Relaxed structures from a DFT study of an N vacancy near the interface of Si3N4 on the polar faces of Al0.25Ga0.75N

They can include metastable forms and reference structures, such as a clean host or a free molecule. Learned potentials proposed many of the starting structures, and made any amorphous part.

A periodic cell (Al20Ga55H21N145Si50, charge -1), relaxed in HSE06:
291
Lattice="11.4786 0 0 -0.4415 11.4701 0 -0.3003 -0.2072 23.7841" pbc="T T T"
H 7.327 10.373 0.015
N 10.219 1.21 0.474
N 0.062 6.638 0.536
N 9.193 4.415 0.671
N 6.123 5.027 0.736
N 7.004 1.992 0.794
N 3.842 2.733 0.837
N 0.779 3.534 0.844
N 10.587 9.693 0.835
N 4.317 11.095 0.775
N 3.131 5.824 0.936
N 8.33 7.386 0.909
N 5.269 8.085 0.86
N 2.139 8.904 0.859
N 1.658 0.42 0.961
N 7.495 10.447 1.004
Ga 8.753 2.509 1.257
Ga 10.163 7.868 1.341
Al 9.276 10.982 1.332
Ga 6.553 0.29 1.436
Al 0.429 1.686 1.367
Ga 5.7 3.203 1.405
Ga 10.969 4.876 1.401
Ga 7.857 5.588 1.436
Al 4.81 6.301 1.38
Ga 1.816 7.052 1.39
Al 0.862 10.196 1.447
Ga 3.377 0.914 1.46
Ga 2.609 4.128 1.488
Ga 7.011 8.651 1.527
Ga 3.918 9.344 1.5
N 9.252 10.948 3.24
N 0.379 1.763 3.273
N 8.801 2.522 3.257
N 10.982 4.848 3.305
N 4.941 6.378 3.261
N 10.132 7.847 3.292
N 6.534 0.219 3.377
N 3.5 0.991 3.403
N 5.666 3.337 3.354
N 2.605 4.129 3.448
N 7.866 5.556 3.352
N 1.774 7.099 3.397
N 6.987 8.641 3.429
N 3.91 9.339 3.418
N 0.888 10.072 3.35
Ga 1.699 0.451 3.941
Ga 6.997 2.03 3.944
Al 3.194 5.91 3.921
Ga 10.566 9.652 3.945
Ga 10.114 1.254 3.953
Ga 3.9 2.802 4.043
Ga 0.823 3.531 3.994
Ga 9.222 4.293 3.964
Al 6.125 5.074 3.95
Ga -0.012 6.601 4.001
Ga 8.351 7.354 3.974
Al 5.256 8.116 4.002
Al 2.165 8.836 4.033
Ga 7.471 10.453 3.977
Ga 4.346 11.165 4.051
N 6.116 5.054 5.827
N 1.688 0.429 5.908
N 10.063 1.208 5.898
N 6.952 1.975 5.909
N 0.665 3.45 5.912
N 9.23 4.301 5.908
N -0.077 6.548 5.935
N 8.333 7.371 5.907
N 5.251 8.225 5.867
N 2.167 8.762 5.927
N 10.536 9.648 5.892
N 7.424 10.48 5.924
N 3.813 2.846 5.972
N 4.337 11.158 5.996
Ga 4.646 6.357 6.279
Al 6.529 0.223 6.532
Ga 8.74 2.5 6.51
Ga 5.616 3.299 6.528
Al 10.974 4.778 6.527
Ga 7.853 5.569 6.489
Al 1.719 6.902 6.531
Ga 10.107 7.869 6.531
Ga 6.991 8.665 6.505
Al 3.893 9.359 6.516
Ga 9.204 10.911 6.548
Ga 3.425 1.022 6.573
Ga 0.355 1.691 6.567
Ga 2.375 4.251 6.598
Ga 0.848 10.099 6.556
N 6.525 0.21 8.439
N 10.971 4.772 8.433
N 7.806 5.551 8.428
N 4.775 6.303 8.377
N 1.712 7.087 8.417
N 3.911 9.324 8.41
N 3.41 0.986 8.539
N 0.392 1.672 8.545
N 8.741 2.492 8.457
N 5.609 3.277 8.493
N 10.095 7.897 8.478
N 6.937 8.617 8.451
N 0.837 10.177 8.53
N 9.198 10.898 8.503
N 2.574 3.951 8.584
Ga 9.173 4.304 9.023
Al 6.063 5.044 9.002
Ga -0.052 6.583 9.028
Ga 8.3 7.35 9.01
Al 5.199 8.056 8.979
Ga 10.066 1.221 9.111
Ga 6.961 1.999 9.081
Al 3.878 2.739 9.116
Ga 3.006 5.779 9.074
Ga 2.147 8.842 9.103
Ga 7.41 10.397 9.082
Ga 4.297 11.122 9.055
Al 1.705 0.441 9.173
Ga 0.814 3.485 9.16
Ga 10.55 9.678 9.186
N 6.107 4.999 10.918
N 8.332 7.37 10.923
N 5.198 8.064 10.889
N 3.899 2.743 11.024
N 9.175 4.303 10.954
N 2.953 5.83 11.042
N -0.034 6.628 10.957
N 7.417 10.398 11.049
N 4.256 11.032 11.005
N 1.679 0.442 11.108
N 10.051 1.282 11.059
N 7.026 1.972 11.061
N 2.166 8.796 11.081
N 0.79 3.477 11.165
N 10.547 9.743 11.213
Ga 10.948 4.854 11.527
Ga 4.765 6.26 11.545
Ga 6.964 8.58 11.547
Ga 6.454 0.158 11.585
Al 8.771 2.569 11.575
Ga 5.661 3.227 11.613
Ga 7.839 5.609 11.566
Ga 10.085 7.888 11.598
Al 3.918 9.245 11.579
Ga 3.474 0.951 11.71
Al 0.334 1.69 11.662
Al 1.659 7.059 11.668
Ga 9.118 11.012 11.745
Ga 2.591 4.044 11.77
Ga 0.933 10.104 11.86
H 0.205 1.472 13.241
H 3.745 1.11 13.303
N 6.088 0.009 13.422
N 8.932 2.938 13.385
N 5.003 6.092 13.449
N 6.964 8.267 13.444
N 10.781 5.195 13.458
N 8.062 5.759 13.49
N 1.378 7.149 13.547
N 9.975 7.805 13.495
N 4.047 8.674 13.546
N 5.564 3.133 13.731
N 2.941 4.27 13.658
N 9.009 -0.001 13.812
N 1.566 9.825 13.819
H 6.533 3.384 13.948
H -0.031 4.53 13.872
Si 9.138 4.559 13.926
H 4.256 9.611 13.925
Si 8.379 7.4 13.998
Si 5.477 7.603 14.033
Si -0.229 6.835 14.109
Si 4.542 4.643 14.207
H 0.441 2.646 14.3
Si 2.373 8.339 14.307
Si 5.588 1.343 14.437
H 9.307 10.976 14.358
Si 6.945 11.191 14.486
Si 8.83 1.719 14.566
N 0.548 3.382 15.008
N 7.247 1.385 15.145
Si 2.168 3.901 15.12
Si 0.895 10.601 15.111
N 1.523 0.802 15.383
N 10.67 10.651 15.533
N 9.195 4.314 15.595
N 3.362 2.74 15.71
N 5.679 7.651 15.748
N 8.452 7.848 15.71
N 4.652 0.469 15.77
N 10.091 1.836 15.768
N 6.58 10.177 15.787
N 4.693 4.834 15.943
N -0.394 6.789 15.865
Si 10.609 3.457 16.02
N 2.8 8.045 16.004
Si -0.102 0.809 16.132
Si 3.02 1.179 16.145
H 9.038 5.108 16.2
N 1.938 5.25 16.252
Si 7.025 8.587 16.285
Si 9.798 7.583 16.742
Si 4.365 7.93 16.741
Si 4.528 3.345 16.836
N 1.279 10.022 16.752
Si 5.263 10.866 16.772
H 6.402 2.05 16.913
Si 0.485 5.752 17.001
Si 3.433 5.395 17.051
Si -0.37 10.202 17.151
Si 2.505 9.16 17.444
N 4.237 9.575 17.375
N 11.062 4.215 17.462
N 5.683 2.359 17.572
H 6.811 6.057 17.696
N 2.585 1.358 17.79
N 10.292 8.917 17.785
N -0.149 0.317 17.86
N 9.402 6.435 17.942
N 4.048 6.704 17.948
N 6.839 0.122 18.029
N 7.077 8.771 18.003
N 3.494 4.009 18.059
H 2.023 0.625 18.192
N 0.605 6.749 18.435
H 8.749 2.145 18.527
Si 7.933 5.997 18.649
Si 7.364 10.364 18.727
Si 2.675 2.733 18.796
Si 10.065 3.894 18.901
Si 5.899 1.283 19.003
N 9.653 2.213 18.982
N 8.359 4.431 19.188
Si 10.571 6.517 19.224
N 2.111 8.847 19.184
Si 10.367 0.688 19.28
N 8.975 10.676 19.353
Si 10.107 9.301 19.485
Si 6.503 8.128 19.569
Si 4.275 6.281 19.666
N 4.98 -0.061 19.809
N 1.306 3.035 19.827
Si 1.605 7.268 19.785
N 10.935 4.981 19.928
N 3.823 2.295 19.971
N 5.429 4.907 20.018
N 2.565 5.864 20.123
N 7.503 6.865 20.099
N 4.896 7.927 20.118
N 6.402 2.485 20.214
N 9.902 7.778 20.167
N 6.641 9.757 20.169
Si 7.114 4.051 20.285
N 2.142 0.324 20.363
N -0.024 9.895 20.43
Si 1.722 10.067 20.424
Si 1.128 4.662 20.469
Si 4.9 3.37 20.605
Si 3.775 0.736 20.657
Si 4.786 9.748 20.653
Si 1.133 1.605 20.91
H -0.381 10.707 20.947
N 10.995 0.937 21
Si 8.7 7.376 21.319
H 0.153 8.224 21.345
N 0.702 7.367 21.396
N 3.146 9.897 21.519
Si 7.268 10.096 21.767
N 8.384 0.279 22.025
N 7.369 4.317 22.017
N 0.781 4.833 22.181
N 9.557 6.034 22.211
N 8.206 8.746 22.166
N 4.074 0.949 22.332
N 4.52 3.645 22.259
N 5.536 10.157 22.251
H 7.583 0.823 22.363
Si 9.824 1.257 22.39
N 1.679 2.303 22.395
N 10.129 3.037 22.384
H 5.486 6.131 22.372
Si -0.155 6.245 22.502
Si 8.976 4.405 22.687
Si 5.787 4.743 22.777
Si 4.06 10.84 22.812
Si 3.431 2.421 22.902
Si 0.386 3.356 22.907
H 5.001 7.985 23.63
H 1.898 8.68 23.623
H 10.253 9.476 23.598
H 7.981 7.34 23.684

A periodic cell (Al40Ga110H42N291Si100, charge +3), relaxed in HSE06:
583
Lattice="11.0371 11.4701 0 -11.9201 11.4701 0 -0.3003 -0.2072 23.7841" pbc="T T T"
H -4.19 10.328 0.012
H 7.276 10.344 0.015
N 0.02 6.634 0.513
N -1.725 12.677 0.47
N 9.752 12.677 0.469
N -0.403 18.107 0.528
N -2.308 4.413 0.672
N -2.742 15.878 0.668
N -5.817 16.496 0.736
N 0.734 3.522 0.821
N 2.129 8.933 0.814
N -0.918 9.689 0.819
N -7.173 11.077 0.764
N 4.304 11.09 0.766
N -4.928 13.455 0.804
N 6.546 13.461 0.799
N -8.084 14.183 0.81
N 3.389 14.194 0.823
N 0.309 14.999 0.828
N 5.643 16.503 0.754
N 1.677 20.376 0.836
N -1.36 21.158 0.818
N -3.186 7.377 0.908
N -6.241 8.046 0.903
N 5.252 8.074 0.871
N -3.615 18.85 0.913
N -4.011 10.426 1
N 7.466 10.436 1.001
N -10.286 11.892 0.967
N 1.193 11.902 0.962
N 2.655 17.283 0.96
Ga -3.169 13.969 1.225
Ga 8.297 13.972 1.23
Al 0.388 1.669 1.346
N 3.086 5.817 1.264
Ga 1.708 7.13 1.298
Ga -1.367 7.875 1.315
Al -2.233 10.982 1.305
Al 9.249 10.976 1.302
Al -0.042 13.164 1.345
Ga -1.773 19.332 1.319
Ga 2.536 3.99 1.408
Ga -0.547 4.875 1.381
Ga -3.657 5.576 1.427
Al 4.859 6.304 1.37
Al 0.827 10.214 1.413
Ga -5.384 11.745 1.41
Ga 6.092 11.76 1.414
Ga -8.552 12.347 1.419
Ga 2.923 12.382 1.423
Ga -6.226 14.664 1.378
Ga 5.239 14.673 1.383
Ga 2.135 15.571 1.445
Ga -0.961 16.35 1.379
Ga -4.064 17.046 1.425
Al 4.319 17.743 1.441
Ga 1.343 18.526 1.362
Al 0.393 21.659 1.413
Ga -4.504 8.639 1.529
Ga 7.005 8.651 1.531
Ga -7.583 9.327 1.482
Ga 3.908 9.357 1.483
N -2.688 2.524 3.247
Al 3.054 5.846 3.202
N -2.254 10.942 3.229
N 9.227 10.943 3.225
N -3.131 13.989 3.245
N 0.355 1.766 3.27
N -0.511 4.853 3.305
N 4.866 6.351 3.333
N -1.383 7.848 3.285
N 0.857 10.083 3.324
N -0.09 13.237 3.266
N -6.265 14.802 3.35
N 5.217 14.798 3.348
N -0.956 16.324 3.296
N -1.819 19.318 3.285
N 0.416 21.551 3.325
N 2.571 4.047 3.405
N -3.654 5.551 3.356
N -6.653 6.334 3.365
N 1.714 7.141 3.361
N -4.537 8.621 3.441
N 6.948 8.622 3.445
N -7.585 9.325 3.411
N 3.895 9.323 3.416
N -5.395 11.681 3.364
N 6.081 11.682 3.366
N -8.426 12.431 3.376
N 3.052 12.432 3.376
N 2.132 15.529 3.395
N -4.091 17.02 3.356
N 1.288 18.589 3.364
Ga 0.792 3.525 3.942
Ga -2.288 4.291 3.942
Ga -0.941 9.658 3.915
Ga 7.454 10.451 3.949
Ga -10.236 11.916 3.896
Ga 1.242 11.937 3.891
Ga -1.824 12.718 3.931
Ga 9.646 12.717 3.924
Ga -4.918 13.484 3.91
Ga 6.55 13.495 3.915
Ga -2.707 15.755 3.929
Al -5.822 16.529 3.942
Al 2.598 17.304 3.906
Ga -1.376 21.121 3.92
Ga -0.048 6.616 3.964
Ga -3.165 7.346 3.957
Al -6.269 8.08 4.003
Al 5.22 8.092 3.985
Al 2.136 8.874 3.976
Ga -4.028 10.437 3.958
Ga -7.131 11.137 4.016
Ga 4.343 11.161 4.027
Ga -8.01 14.222 3.963
Ga 3.46 14.236 3.979
Ga 0.363 15.001 3.953
Al 5.641 16.53 3.964
Ga -0.473 18.083 3.981
Ga -3.583 18.818 3.959
Al 1.695 20.325 3.988
N -5.804 16.503 5.844
N 2.556 17.316 5.838
N -1.401 1.227 5.881
N 0.761 3.546 5.914
N -2.223 4.305 5.896
N -0.055 6.565 5.929
N -3.169 7.359 5.898
N -6.292 8.127 5.883
N 5.182 8.132 5.88
N -9.318 8.855 5.892
N 2.156 8.883 5.89
N -0.945 9.654 5.878
N -4.057 10.456 5.913
N 7.42 10.471 5.907
N -10.228 11.936 5.885
N 1.253 11.96 5.874
N -1.823 12.699 5.887
N -4.937 13.434 5.893
N 6.542 13.434 5.892
N -8.009 14.204 5.919
N 3.454 14.225 5.922
N 0.336 15.023 5.909
N -2.654 15.76 5.885
N 5.664 16.514 5.851
N -0.477 18.033 5.934
N -3.591 18.832 5.905
N -1.391 21.126 5.875
N -7.101 11.116 5.973
N 4.365 11.127 5.981
Ga -2.732 2.504 6.512
Al -0.516 4.804 6.541
Ga -3.619 5.555 6.495
Ga -1.452 7.907 6.537
Ga -4.525 8.65 6.502
Ga 7.028 8.691 6.506
Al -7.587 9.35 6.52
Al 3.892 9.387 6.541
Ga -10.651 10.134 6.545
Ga -2.281 10.929 6.543
Ga 9.209 10.916 6.543
Al -5.368 11.68 6.529
Al 6.101 11.697 6.529
Ga -3.155 13.963 6.51
Ga 5.222 14.735 6.529
Ga 2.13 15.528 6.517
Al -0.923 16.275 6.519
Ga -3.97 17.018 6.496
Ga 4.327 17.788 6.51
Al 1.281 18.563 6.485
Ga -1.796 19.348 6.531
Ga 0.336 1.677 6.562
Al 1.391 7.417 6.637
Ga 0.793 10.237 6.553
Ga -8.454 12.358 6.566
Ga 3.013 12.451 6.561
Ga -0.063 13.232 6.553
Ga -6.235 14.712 6.555
Ga 2.466 3.632 6.673
Ga 5.185 6.433 6.653
N -0.487 4.788 8.425
N -3.653 5.553 8.428
N 1.721 7.097 8.387
N -4.535 8.627 8.443
N 6.938 8.625 8.441
N -7.559 9.328 8.407
N 3.919 9.328 8.418
N -5.385 11.686 8.431
N 6.094 11.686 8.431
N -3.165 13.972 8.448
N -0.931 16.261 8.412
N -4.101 17.022 8.423
N 1.282 18.566 8.374
N 0.414 1.702 8.522
N -2.723 2.501 8.45
N 2.607 3.991 8.506
N -6.654 6.315 8.468
N 4.836 6.317 8.49
N -1.372 7.91 8.469
N -10.637 10.191 8.514
N 0.844 10.189 8.516
N -2.268 10.913 8.491
N 9.208 10.913 8.49
N -8.498 12.472 8.519
N 2.979 12.471 8.52
N -0.027 13.171 8.52
N -6.291 14.753 8.497
N 5.188 14.754 8.485
N 2.167 15.478 8.476
N -1.82 19.381 8.469
Ga -2.298 4.305 9.039
Ga -3.181 7.357 9.025
Al -6.26 8.085 9.03
Ga -2.711 15.775 9.036
Ga -0.479 18.072 9.027
Ga -3.601 18.831 9.025
Ga -1.405 1.23 9.121
Al -5.379 5.033 9.053
Ga 3.016 5.812 9.096
Ga -0.081 6.586 9.068
Al 5.225 8.129 9.074
Ga -9.327 8.852 9.112
Ga -4.053 10.406 9.092
Ga 7.426 10.419 9.097
Ga -7.162 11.12 9.075
Ga 4.313 11.152 9.075
Ga -1.832 12.706 9.113
Ga -4.928 13.455 9.105
Ga 6.533 13.473 9.096
Al -7.995 14.198 9.149
Al 3.454 14.234 9.104
Ga 0.403 14.988 9.135
Al -5.787 16.472 9.097
Ga 2.578 17.285 9.09
Ga 0.798 3.503 9.183
Ga 2.165 8.897 9.156
Ga -0.928 9.701 9.209
Al -10.206 11.913 9.176
Al 1.274 11.936 9.174
Ga -1.362 21.162 9.199
N -5.35 4.997 10.943
N -3.135 7.378 10.925
N -6.268 8.083 10.914
N 5.207 8.085 10.934
N -0.463 18.109 10.946
N -3.583 18.849 10.924
N -2.283 4.311 10.954
N 2.965 5.836 11.021
N -0.018 6.637 10.963
N -4.049 10.409 11.049
N 7.428 10.409 11.05
N -7.215 11.044 11.007
N 4.265 11.045 11.006
N -1.855 12.763 11.049
N -8.014 14.23 11.022
N 3.46 14.233 11
N -2.728 15.783 10.951
N -5.793 16.465 10.964
N 2.521 17.31 11.033
N -1.413 1.293 11.055
N 0.816 3.492 11.145
N -9.303 8.804 11.073
N 2.18 8.805 11.091
N -10.238 11.918 11.087
N 1.242 11.916 11.086
N -4.883 13.449 11.065
N 6.596 13.45 11.06
N 0.376 14.963 11.126
N -0.923 9.753 11.212
N -1.367 21.223 11.209
Ga -0.951 16.334 11.534
Al -2.696 2.577 11.587
Ga -0.522 4.86 11.557
Ga -3.624 5.618 11.593
Ga -6.699 6.268 11.561
Ga 4.784 6.269 11.579
Ga -1.389 7.904 11.62
Ga -4.5 8.593 11.571
Ga 6.989 8.596 11.583
Al -7.555 9.257 11.608
Al 3.929 9.274 11.635
Ga -5.456 11.633 11.603
Ga 6.023 11.642 11.603
Al -3.132 14.048 11.585
Ga 5.224 14.698 11.637
Ga -4.052 17.09 11.6
Ga -1.821 19.366 11.609
Al 0.349 1.692 11.664
Al 1.668 7.069 11.692
Ga -8.453 12.419 11.725
Ga 3.029 12.44 11.711
Al -0.091 13.176 11.651
Ga -6.245 14.688 11.665
Al 1.226 18.539 11.677
Ga 2.606 4.049 11.803
Ga -2.354 11.031 11.771
Ga 9.128 11.024 11.774
Ga 2.162 15.528 11.787
Ga -10.538 10.107 11.877
Ga 0.937 10.122 11.89
H 0.234 1.493 13.237
H -0.21 12.954 13.224
H -8.252 12.579 13.297
H 3.245 12.58 13.289
N -2.534 2.945 13.387
N -5.823 11.502 13.431
N 5.654 11.493 13.43
N -2.978 14.415 13.385
N -0.684 5.196 13.467
N -3.401 5.765 13.5
N -6.467 6.099 13.453
N 5.002 6.104 13.464
N -1.491 7.809 13.502
N -4.502 8.272 13.451
N 6.975 8.27 13.457
N -1.125 16.667 13.454
N -3.845 17.234 13.504
N 0.944 18.626 13.545
N -1.935 19.279 13.495
N 1.39 7.152 13.552
N -7.425 8.685 13.552
N 4.055 8.69 13.565
N 2.949 4.282 13.664
N -6.345 14.609 13.743
N 5.131 14.605 13.731
N 2.509 15.748 13.657
N -9.909 9.832 13.81
N 1.569 9.828 13.815
N -2.896 11.472 13.806
N 8.582 11.469 13.807
H -0.022 4.531 13.899
Si -2.331 4.562 13.943
H -7.22 9.615 13.948
H 6.101 14.86 13.947
Si -2.766 16.033 13.938
H -0.461 16.002 13.88
Si -3.089 7.407 14.015
Si -5.994 7.609 14.043
H 4.259 9.618 13.968
H -5.376 14.867 13.963
Si -3.527 18.877 14.017
Si -0.219 6.838 14.126
Si 5.486 7.613 14.055
Si -0.66 18.308 14.118
Si -7.371 16.122 14.23
Si 4.108 16.121 14.218
H 0.451 2.646 14.319
Si 2.378 8.343 14.326
H 0.014 14.115 14.308
Si 1.937 19.814 14.315
H -2.157 10.982 14.363
H 9.321 10.979 14.364
Si -4.518 11.191 14.492
Si 6.957 11.192 14.494
Si -6.295 12.823 14.477
Si 5.174 12.824 14.466
Si -3.071 13.197 14.572
Si 8.404 13.195 14.573
N 0.554 3.393 15.013
N 0.116 14.861 15.004
Si 2.173 3.905 15.134
Si -10.58 10.607 15.109
Si 0.898 10.606 15.113
Si 1.735 15.376 15.125
N -4.646 12.857 15.16
N 6.827 12.857 15.153
N -10.39 12.279 15.378
N 1.089 12.276 15.377
N -0.804 10.653 15.529
N -1.245 22.125 15.529
N -2.276 4.314 15.607
N -2.714 15.783 15.602
N -3.018 7.852 15.716
N -8.547 14.217 15.709
N 2.933 14.216 15.704
N -3.46 19.325 15.717
N -1.373 1.839 15.768
N -5.793 7.654 15.752
N 5.686 7.654 15.761
N -4.892 10.178 15.786
N 6.586 10.179 15.79
N -7.255 11.95 15.774
N 4.221 11.946 15.77
N -1.812 13.309 15.767
N -0.388 6.789 15.871
N 4.26 16.309 15.947
N -0.831 18.258 15.866
Si -0.861 3.459 16.035
N -8.673 8.049 16.003
N 2.805 8.046 16.01
Si -1.297 14.929 16.027
N -7.219 16.31 15.956
Si -0.092 0.809 16.137
Si -0.533 12.279 16.137
Si -8.894 12.655 16.144
Si 2.585 12.656 16.143
H -2.447 5.099 16.219
H -2.878 16.571 16.213
N 1.503 16.726 16.25
N 1.944 5.255 16.257
Si -4.448 8.588 16.291
Si 7.033 8.591 16.296
Si -7.109 7.932 16.745
N -10.195 10.025 16.744
N 1.281 10.021 16.746
Si -2.115 19.053 16.75
Si -1.677 7.583 16.752
Si 4.37 7.934 16.753
Si -6.209 10.865 16.778
Si 5.268 10.87 16.78
Si -7.387 14.818 16.85
Si 4.093 14.82 16.843
H -5.502 13.535 16.931
H 5.975 13.532 16.932
Si 0.489 5.751 17.01
Si 0.049 17.222 17.005
Si 3.436 5.398 17.062
Si -0.369 10.198 17.149
Si 2.995 16.869 17.053
Si -0.808 21.669 17.148
Si -8.972 9.164 17.443
Si 2.507 9.167 17.448
N -7.239 9.579 17.375
N 4.239 9.58 17.379
N -0.41 4.217 17.475
N -0.849 15.686 17.468
N -6.23 13.834 17.584
N 5.246 13.834 17.582
H -4.668 6.05 17.694
H -5.114 17.526 17.697
N -1.18 8.914 17.791
N -9.329 12.831 17.789
N 2.145 12.832 17.785
N -1.622 20.386 17.788
N -0.144 0.315 17.86
N -2.077 6.431 17.944
N -0.585 11.783 17.859
N -2.519 17.903 17.942
N 3.607 18.178 17.95
N 4.048 6.707 17.956
N -4.4 8.769 18.004
N 7.077 8.771 18.009
N -5.072 11.591 18.029
N 6.397 11.594 18.034
N 3.495 4.01 18.068
N 3.053 15.482 18.059
H -9.89 12.094 18.187
H 1.58 12.098 18.183
N 0.604 6.747 18.443
N 0.159 18.219 18.438
H -3.159 13.613 18.491
Si -3.549 5.995 18.65
H 8.292 13.622 18.553
Si -3.99 17.467 18.647
Si -4.108 10.36 18.729
Si 7.363 10.364 18.732
Si -9.252 14.204 18.797
Si 2.23 14.206 18.791
Si -1.415 3.893 18.913
Si -1.856 15.363 18.903
N -1.828 2.213 18.983
Si -6.007 12.746 19.005
Si 5.458 12.755 19.01
N -2.27 13.681 18.975
N -3.12 4.434 19.205
Si -0.912 6.518 19.227
N -9.371 8.848 19.18
N 2.109 8.85 19.186
N -3.565 15.901 19.19
Si -1.353 17.986 19.227
Si -1.118 0.685 19.269
Si -1.557 12.156 19.271
N -2.501 10.673 19.354
N 8.973 10.675 19.353
Si -1.37 9.3 19.489
Si -1.815 20.77 19.485
Si -4.982 8.127 19.563
Si 6.499 8.126 19.569
Si 4.272 6.285 19.672
Si 3.827 17.753 19.668
N 1.293 3.034 19.824
Si 1.604 7.27 19.782
N -6.937 11.409 19.805
N 4.537 11.405 19.816
N 0.86 14.505 19.824
Si 1.16 18.738 19.781
N -0.544 4.986 19.942
N -0.99 16.452 19.933
N -8.126 13.772 19.995
N 3.375 13.768 19.971
N -6.497 16.381 20.035
N 4.982 16.382 20.028
N 2.563 5.865 20.133
N -3.985 6.865 20.099
N -6.587 7.93 20.117
N 4.892 7.927 20.126
N 2.119 17.335 20.124
N -4.425 18.331 20.101
N -1.582 7.777 20.173
N -4.838 9.754 20.168
N 6.636 9.754 20.173
N -5.53 13.955 20.222
N 5.954 13.958 20.226
N -2.027 19.248 20.169
Si -4.378 4.058 20.289
Si -4.814 15.521 20.278
N -0.026 9.889 20.445
Si -9.764 10.062 20.418
Si 1.717 10.068 20.423
N -9.783 11.788 20.356
N 1.697 11.792 20.358
N -0.47 21.36 20.437
Si 1.132 4.664 20.461
Si 0.686 16.134 20.462
Si -6.694 9.739 20.645
Si -8.15 12.199 20.644
Si 3.328 12.209 20.648
Si -7.03 14.839 20.601
Si 4.45 14.843 20.606
Si 4.782 9.741 20.651
Si 1.126 1.597 20.896
Si 0.687 13.074 20.899
N -0.491 0.936 20.998
H -0.384 10.703 20.958
N -0.931 12.408 20.993
H -0.827 22.17 20.956
Si -2.796 7.38 21.311
Si -3.231 18.845 21.316
H -0.294 19.696 21.343
N 0.695 7.367 21.403
H 0.154 8.231 21.351
N 0.254 18.838 21.396
N -8.338 9.891 21.512
N 3.136 9.886 21.526
Si -4.215 10.09 21.763
Si 7.26 10.086 21.767
N -4.139 4.325 22.032
N -3.545 11.745 22.016
N 7.931 11.742 22.019
N -4.566 15.789 22.02
N 0.784 4.834 22.191
N -1.945 6.027 22.206
N -3.279 8.741 22.182
N 8.191 8.735 22.186
N 0.333 16.303 22.179
N -2.377 17.501 22.212
N -5.945 10.146 22.253
N 5.53 10.145 22.261
H -4.356 12.301 22.305
H 7.121 12.3 22.307
N -7.85 12.406 22.325
N 3.624 12.417 22.328
N -7.415 15.119 22.264
N 4.059 15.12 22.261
Si -1.671 1.251 22.359
N 1.661 2.296 22.392
N -1.377 3.035 22.377
H 5.456 6.141 22.394
H -6.018 6.151 22.388
Si -2.109 12.727 22.359
N 1.223 13.767 22.392
N -1.812 14.505 22.377
Si -0.188 6.236 22.455
Si -0.609 17.712 22.48
Si -2.533 4.407 22.677
Si -2.955 15.876 22.673
Si -7.426 10.822 22.792
Si 4.05 10.837 22.793
Si -6.139 16.214 22.754
Si 5.312 16.228 22.778
Si 0.352 3.345 22.87
Si -8.498 13.874 22.864
Si 2.975 13.89 22.883
Si -0.073 14.823 22.886
H 5.006 7.98 23.64
H 1.901 8.754 23.577
H -1.27 9.467 23.58
H 1.445 20.154 23.599
H -1.706 20.93 23.58
H -3.543 7.342 23.682
H -6.512 7.889 23.667
H -3.963 18.815 23.687
